Relaxed surfaces of Mg32S6TeSe25 (P-6m2)

Miller indices refer to the conventional cell with roughly a = 15.3 Å, c = 6.4 Å. A slab's termination, or an adsorbate's site, needn't be the most stable one. Unless it was free, the lattice is the bulk crystal's, which may come from another functional.

A (10-10) slab (32 Mg, 6 S, 25 Se and 1 Te atoms), relaxed in r2SCAN with the first 24 atoms held:
64
Lattice="6.3785 0 0 0 15.2947 0 0 0 26.5011" pbc="T T F"
Mg 1.606 5.726 11.62
Mg 4.773 5.726 11.62
Mg 1.606 9.568 11.62
Mg 4.773 9.568 11.62
Mg 1.59 1.869 11.728
Mg 4.788 1.869 11.728
Mg 1.59 13.426 11.728
Mg 4.788 13.426 11.728
Se 0 3.775 12.747
Se 0 7.647 12.72
Se 0 11.52 12.747
S 0 0 12.791
Se 3.189 5.692 13.825
Se 3.189 9.603 13.825
S 3.189 1.854 13.855
S 3.189 13.44 13.855
Mg 1.59 0 14.926
Mg 4.789 0 14.926
Mg 1.59 3.704 14.906
Mg 4.788 3.704 14.906
Mg 1.597 7.647 14.928
Mg 4.782 7.647 14.928
Mg 1.59 11.591 14.906
Mg 4.788 11.591 14.906
Se 3.189 1.901 7.21
Se 3.189 5.721 7.207
Se 3.189 9.574 7.207
Se 3.189 13.394 7.21
Mg 1.75 0 8.39
Mg 4.629 0 8.39
Mg 1.753 3.8 8.388
Mg 4.625 3.8 8.388
Mg 1.756 7.647 8.351
Mg 4.623 7.647 8.351
Mg 1.753 11.495 8.388
Mg 4.625 11.495 8.388
Se 0 1.892 9.338
Se 0 5.724 9.295
Se 0 9.57 9.295
Se 0 13.403 9.338
Se 3.189 7.647 10.611
Se 3.189 0 10.678
Se 3.189 3.788 10.655
Se 3.189 11.507 10.655
S 0 1.852 15.87
Se 0 5.695 15.923
Se 0 9.6 15.923
S 0 13.442 15.87
S 3.189 0 17.136
Se 3.189 3.741 17.194
Se 3.189 7.647 17.242
Se 3.189 11.554 17.194
Mg 1.434 1.842 18.032
Mg 4.944 1.842 18.032
Mg 1.434 13.452 18.032
Mg 4.944 13.452 18.032
Mg 1.445 5.662 18.167
Mg 4.934 5.662 18.167
Mg 1.445 9.633 18.167
Mg 4.934 9.633 18.167
Se 0 0 19.24
Se 0 3.724 19.256
Se 0 11.57 19.256
Te 0 7.647 19.663

A (10-10) slab (32 Mg, 6 S, 25 Se and 1 Te atoms), relaxed in r2SCAN with the first 24 atoms held:
64
Lattice="6.3785 0 0 0 15.2947 0 0 0 26.5383" pbc="T T F"
Mg 1.59 0 11.575
Mg 4.789 0 11.575
Mg 1.59 3.704 11.555
Mg 4.788 3.704 11.555
Mg 1.597 7.647 11.577
Mg 4.782 7.647 11.577
Mg 1.59 11.591 11.555
Mg 4.788 11.591 11.555
S 0 1.849 12.643
Se 0 5.668 12.643
Se 0 9.627 12.643
S 0 13.446 12.643
S 3.189 0 13.716
Se 3.189 3.734 13.731
Se 3.189 11.56 13.731
Se 3.189 7.647 13.753
Mg 1.59 1.835 14.793
Mg 4.788 1.835 14.793
Mg 1.616 5.634 14.828
Mg 4.763 5.634 14.828
Mg 1.616 9.661 14.828
Mg 4.763 9.661 14.828
Mg 1.59 13.46 14.793
Mg 4.788 13.46 14.793
Se 3.189 7.647 7.143
Se 3.189 0 7.245
Se 3.189 3.776 7.226
Se 3.189 11.518 7.226
Mg 1.764 5.726 8.32
Mg 4.615 5.726 8.32
Mg 1.764 9.569 8.32
Mg 4.615 9.569 8.32
Mg 1.753 1.855 8.453
Mg 4.625 1.855 8.453
Mg 1.753 13.439 8.453
Mg 4.625 13.439 8.453
Se 0 7.647 9.226
Se 0 3.751 9.275
Se 0 11.544 9.275
S 0 0 9.353
S 3.189 1.852 10.613
Se 3.189 5.694 10.576
Se 3.189 9.6 10.576
S 3.189 13.443 10.613
Se 0 0 15.843
Se 0 3.757 15.855
Te 0 7.647 15.926
Se 0 11.537 15.855
Se 3.189 1.881 17.168
Se 3.189 13.413 17.168
Se 3.189 5.695 17.27
Se 3.189 9.6 17.27
Mg 1.444 0 18.133
Mg 4.934 0 18.133
Mg 1.439 3.81 18.14
Mg 4.94 3.81 18.14
Mg 1.439 11.485 18.14
Mg 4.94 11.485 18.14
Mg 1.454 7.647 18.33
Mg 4.924 7.647 18.33
Se 0 1.901 19.304
Se 0 13.394 19.304
Se 0 5.7 19.399
Se 0 9.595 19.399

A (11-21) slab (96 Mg, 18 S, 75 Se and 3 Te atoms), relaxed in r2SCAN with the first 64 atoms held:
192
Lattice="16.5714 0 0 -4.603 15.9193 0 0 0 27.9208" pbc="T T F"
Se 7.058 0.203 12.132
Mg 9.449 1.53 12.14
Se 11.837 2.822 12.144
Mg 4.142 5.513 12.133
Mg 12.429 5.51 12.129
Se 6.539 6.866 12.104
Se 12.983 8.211 12.13
Mg -1.236 9.572 12.148
Mg 7.208 9.554 12.058
Se 1.228 10.842 12.115
S 7.807 12.16 12.091
Mg 1.841 13.467 12.131
Mg 10.125 13.468 12.128
Mg 1.113 1.448 12.211
Se 1.762 4.121 12.175
S -4.119 14.781 12.168
Mg 8.895 6.33 13.342
Se 9.513 9.027 13.325
Mg 3.692 10.323 13.274
Mg 11.819 10.399 13.325
Se 4.282 12.975 13.315
Mg 6.707 14.275 13.303
Se 3.484 1.007 13.387
Mg 14.234 2.246 13.409
Mg 5.903 2.35 13.371
Se 8.286 3.674 13.356
Se 14.81 4.936 13.398
Mg 0.622 6.24 13.438
Se 3.016 7.636 13.356
Se -2.384 11.695 13.356
Mg -1.796 14.331 13.387
S 9.03 15.573 13.356
Se 6.044 9.817 14.537
Mg 8.432 11.182 14.501
S 10.741 12.505 14.544
Se 10.09 0.498 14.568
S 0 1.776 14.621
Mg 10.668 3.151 14.572
Se 4.734 4.465 14.609
Se 11.279 5.817 14.58
Mg 5.368 7.143 14.579
Mg 13.659 7.145 14.581
Se -0.561 8.463 14.597
Mg -0.025 11.183 14.564
Se 0.628 13.82 14.583
Mg 3.07 15.102 14.584
Mg 11.357 15.105 14.584
Mg 2.337 3.076 14.654
Se 7.294 13.29 15.748
Mg 4.031 0.04 15.829
Se 6.481 1.333 15.821
Se 13.088 2.619 15.805
Mg 7.122 3.972 15.803
Se 7.747 6.634 15.805
Mg 10.131 7.974 15.808
Se 12.488 9.323 15.789
Te 2.455 10.613 15.805
Mg 4.936 11.978 15.756
Mg 13.05 12.036 15.781
S -2.896 14.636 15.805
Mg 7.938 15.912 15.759
Mg -1.113 3.874 15.851
Se 1.228 5.221 15.862
Mg 1.833 7.851 15.854
Se 3.976 3.776 7.112
Se 10.846 4.753 7.063
Se -1.375 7.741 7.057
Se 0.126 12.825 7.115
Se 4.653 15.608 7.091
Se 16.019 0.786 7.167
S 5.621 8.903 7.305
Mg 10.121 2.127 7.445
Mg 12.923 6.297 7.434
S 9.854 11.738 7.396
Mg 2.277 14.262 7.446
Mg 1.588 2.279 7.475
Mg 4.845 6.264 7.472
Mg -0.537 10.19 7.46
Mg 10.64 14.091 7.631
Mg 7.63 10.354 7.659
Mg 0.842 7.034 8.317
Se 11.646 8.406 8.339
Se 1.856 9.65 8.297
Se 5.739 0.441 8.387
Se 12.424 1.534 8.407
Se 0.441 4.379 8.371
Se 7.171 5.687 8.36
Mg 9.623 6.596 8.426
Mg 4.328 10.72 8.449
Se -3.549 13.587 8.441
Mg 14.809 2.688 8.486
Mg 6.104 3.067 8.464
S 6.511 12.373 8.544
Mg -1.106 14.684 8.515
Mg 6.75 14.889 8.492
Mg 11.959 11.065 8.583
Se 8.762 2.592 9.619
Mg 11.327 3.8 9.631
Mg 2.88 3.985 9.615
Se 13.639 5.108 9.638
Se 3.49 6.605 9.617
Mg 6.164 7.924 9.604
Mg 14.058 8.023 9.594
Se -1.903 10.604 9.645
Mg 0.708 11.855 9.623
Se 3.095 13.104 9.619
Mg 3.564 15.892 9.611
Se 2.351 1.135 9.669
Mg 11.941 15.744 9.724
S 8.361 9.263 9.763
Mg 8.87 11.979 9.756
S 9.495 14.504 9.795
Mg 2.42 8.737 10.812
Mg 12.973 0.6 10.924
Mg 4.695 0.662 10.878
Se 5.255 3.379 10.929
Mg -0.599 4.54 10.915
Mg 7.633 4.714 10.874
Se 10.075 5.989 10.914
Te -0.048 7.35 10.912
Mg 10.605 8.705 10.85
Se 4.829 9.989 10.904
Mg 5.49 12.608 10.875
Mg -3.088 12.71 10.919
Se 5.974 15.299 10.938
Se 15.361 1.938 10.974
S 11.21 11.377 10.976
Se -0.554 13.95 10.957
S 10.227 15.46 16.932
Mg 0.653 0.835 16.981
S 2.993 2.118 16.965
Se 9.493 3.495 17.009
Se 14.319 6.081 17.012
Se 4.21 7.451 17.019
Mg 6.654 8.792 17.046
Se 9.035 10.124 16.967
Se -1.154 11.512 17.008
Mg 9.632 12.87 16.957
Se 3.745 14.085 17.037
Mg 8.886 0.845 17.064
Mg 3.567 4.768 17.079
Mg 11.953 4.776 17.072
Mg -1.714 8.831 17.062
Mg 1.275 12.822 17.089
Mg 13.66 1.582 18.249
S -0.459 2.871 18.218
Se 11.896 12.359 18.241
Mg -2.365 13.686 18.232
Se 11.254 0.355 18.296
Mg 5.326 1.566 18.285
Se 5.88 4.327 18.32
Mg 0.11 5.399 18.324
Mg 8.269 5.609 18.325
Se 10.826 6.876 18.311
Se 0.598 8.241 18.303
Mg 11.37 9.498 18.3
Se 5.548 10.888 18.344
Mg 6.136 13.515 18.34
Se 0.167 14.878 18.279
Mg 2.933 9.486 18.41
Mg 2.183 2.479 19.307
Mg 10.864 14.764 19.281
S -3.397 15.85 19.313
S 2.481 5.011 19.398
Mg 4.745 6.656 19.431
Mg 8.145 10.46 19.418
Se 7.793 1.08 19.547
Mg 10.036 2.758 19.474
Se 12.494 3.807 19.532
Mg 13.492 6.405 19.466
Se 7.157 7.817 19.527
Mg -0.628 10.83 19.492
Se 8.584 13.081 19.45
Mg 2.827 14.371 19.496
Se 13.816 9.079 19.571
Se 1.84 11.785 19.602
Mg 14.868 3.251 20.372
Mg 1.413 6.996 20.432
Mg -1.239 15.395 20.402
Mg 6.602 3.124 20.491
Mg 9.471 7.299 20.488
Mg 12.604 11.179 20.473
Mg 7.518 15.158 20.484
S 4.234 1.798 20.602
Mg 4.172 11.15 20.555
Se 14.274 0.66 20.753
Se 8.76 4.623 20.832
Se -0.92 5.672 20.828
Se 10.286 9.777 20.805
Se -1.898 12.74 20.806
Se 3.503 8.489 20.86
Te 5.031 13.749 21.19

A (20-21) slab (96 Mg, 18 S, 75 Se and 3 Te atoms), relaxed in r2SCAN with the first 64 atoms held:
192
Lattice="15.2947 0 0 7.6473 18.3899 0 0 0 26.6681" pbc="T T F"
Se 1.909 3.92 11.833
Se 13.386 3.92 11.833
Se 5.734 3.976 11.779
Se 9.561 3.976 11.779
S 5.798 13.196 11.754
S 9.496 13.196 11.754
Se 13.315 13.196 11.755
Se 17.274 13.196 11.755
Mg 5.812 10.544 12.1
Mg 9.482 10.544 12.1
Mg 13.281 10.501 12.106
Mg 17.308 10.501 12.106
Mg 11.351 15.082 12.145
Mg 19.238 15.082 12.145
Mg 1.869 1.2 12.244
Mg 13.426 1.2 12.244
Mg 5.726 1.267 12.158
Mg 9.568 1.267 12.158
Mg 3.822 5.879 12.163
Mg 7.647 5.892 12.163
Mg 11.473 5.879 12.163
Mg 7.647 15.068 12.159
Mg 15.295 15.071 12.165
Mg 15.295 5.807 12.259
Se 5.755 7.806 12.518
Se 9.54 7.806 12.518
Se 13.339 16.97 12.547
Se 17.25 16.97 12.547
Se 13.357 7.767 12.555
Se 17.232 7.767 12.555
S 9.501 16.949 12.568
S 21.088 16.949 12.568
Se 7.647 10.826 14.037
Se 11.406 10.814 14.048
Se 19.183 10.814 14.048
S 15.295 1.538 14.127
Se 3.775 1.57 14.096
Se 7.647 1.589 14.078
Se 11.52 1.57 14.096
Te 15.295 10.785 14.077
Mg 7.647 8.089 14.444
Mg 13.281 12.743 14.434
Mg 17.308 12.743 14.434
Mg 5.812 12.751 14.391
Mg 9.482 12.751 14.391
Mg 11.351 17.301 14.449
Mg 19.238 17.301 14.449
Mg 1.869 3.406 14.535
Mg 13.426 3.406 14.535
Mg 5.726 3.495 14.471
Mg 9.568 3.495 14.471
Mg 15.295 7.989 14.526
Mg 3.822 8.088 14.457
Mg 11.473 8.088 14.457
Mg 7.647 17.287 14.463
Mg 15.295 17.281 14.459
Se 7.647 5.392 14.842
S 7.647 14.635 14.796
Se 11.382 14.625 14.806
Se 15.295 14.609 14.822
Se 19.208 14.625 14.806
Se 15.295 5.318 14.914
Se 3.799 5.366 14.867
Se 11.496 5.366 14.867
Se 13.294 8.704 7.056
Se 17.295 8.704 7.056
Se 9.522 17.731 7.205
Se 21.068 17.731 7.205
Se 13.369 17.879 7.152
Se 17.22 17.879 7.152
S 5.805 8.762 7.333
S 9.49 8.762 7.333
Mg 15.295 10.355 7.544
Mg 3.74 1.12 7.632
Mg 11.554 1.12 7.632
Mg 15.295 1.094 7.621
Mg 7.647 1.228 7.6
Mg 11.357 10.398 7.594
Mg 19.232 10.398 7.594
Mg 13.248 6.007 7.671
Mg 17.341 6.007 7.671
Se 13.32 12.609 7.748
Se 17.27 12.609 7.748
Se 1.936 3.305 7.766
Se 13.358 3.305 7.766
Se 5.746 3.468 7.78
Se 9.548 3.468 7.78
Mg 5.765 6.152 7.803
Mg 9.529 6.152 7.803
Mg 7.647 10.416 7.76
Mg 13.352 15.249 7.792
Mg 17.237 15.249 7.792
Mg 9.458 15.117 7.938
Mg 21.131 15.117 7.938
S 5.816 12.599 7.976
S 9.479 12.599 7.976
Te 15.295 6.352 9.44
Se 3.845 6.388 9.475
Se 7.647 6.428 9.515
Se 11.45 6.388 9.475
Se 11.435 15.554 9.524
Se 15.295 15.56 9.483
Se 19.154 15.554 9.524
S 7.647 15.519 9.595
Mg 7.647 3.666 9.736
Mg 13.303 8.414 9.727
Mg 17.287 8.414 9.727
Mg 15.295 12.834 9.714
Mg 15.295 3.521 9.812
Mg 3.836 3.616 9.758
Mg 11.459 3.616 9.758
Mg 5.812 8.424 9.829
Mg 9.482 8.424 9.829
Mg 11.372 12.856 9.761
Mg 19.217 12.856 9.761
Mg 13.38 17.567 9.814
Mg 17.209 17.567 9.814
Mg 7.647 12.834 9.866
Mg 9.52 17.465 9.888
Mg 21.07 17.465 9.888
Se 11.412 10.229 10.248
Se 15.295 10.208 10.203
Se 19.177 10.229 10.248
Se 15.295 0.922 10.325
Se 3.792 0.969 10.299
Se 7.647 1.014 10.263
Se 11.503 0.969 10.299
S 7.647 10.237 10.304
Se 5.74 8.383 16.349
Se 9.555 8.383 16.349
S 9.513 17.581 16.28
S 21.076 17.581 16.28
Se 13.365 8.316 16.387
Se 17.224 8.316 16.387
Se 13.344 17.578 16.36
Se 17.245 17.578 16.36
Mg 15.295 0.985 16.68
Mg 3.706 0.99 16.788
Mg 7.647 1.013 16.827
Mg 11.589 0.99 16.788
Mg 7.647 10.235 16.815
Mg 11.471 10.226 16.804
Mg 19.118 10.226 16.804
Mg 9.496 15.006 16.754
Mg 21.093 15.006 16.754
Mg 13.43 5.634 16.928
Mg 17.16 5.634 16.928
Mg 5.709 5.738 16.858
Mg 9.586 5.738 16.858
Mg 15.295 10.091 16.904
Mg 13.332 14.951 16.871
Mg 17.257 14.951 16.871
S 1.908 2.945 17.067
S 13.387 2.945 17.067
Se 5.712 3.013 17.127
Se 9.583 3.013 17.127
Se 5.759 12.233 17.068
Se 9.536 12.233 17.068
Se 13.384 12.199 17.148
Se 17.205 12.199 17.148
Mg 15.295 3.255 18.625
Mg 3.725 3.313 18.744
Mg 11.57 3.313 18.744
S 15.295 5.746 18.681
Mg 7.647 3.366 18.817
Se 7.647 6.026 18.85
Mg 7.647 12.583 18.775
Mg 11.434 12.579 18.784
Mg 19.155 12.579 18.784
Se 11.387 15.214 18.756
Se 19.202 15.214 18.756
Se 7.647 15.255 18.762
Se 3.774 5.947 18.88
Se 11.521 5.947 18.88
Mg 15.295 12.349 18.908
Mg 9.463 17.431 18.862
Mg 21.126 17.431 18.862
Mg 13.29 8.13 19.023
Mg 17.299 8.13 19.023
Mg 5.773 8.23 19.013
Mg 9.522 8.23 19.013
Mg 13.325 17.476 19.036
Mg 17.264 17.476 19.036
S 15.295 0.718 19.163
Te 15.295 15.179 19.174
Se 3.716 0.732 19.45
Se 11.579 0.732 19.45
Se 7.647 0.776 19.491
Se 15.295 9.734 19.537
Se 11.449 9.928 19.468
Se 19.14 9.928 19.468
Se 7.647 9.973 19.484
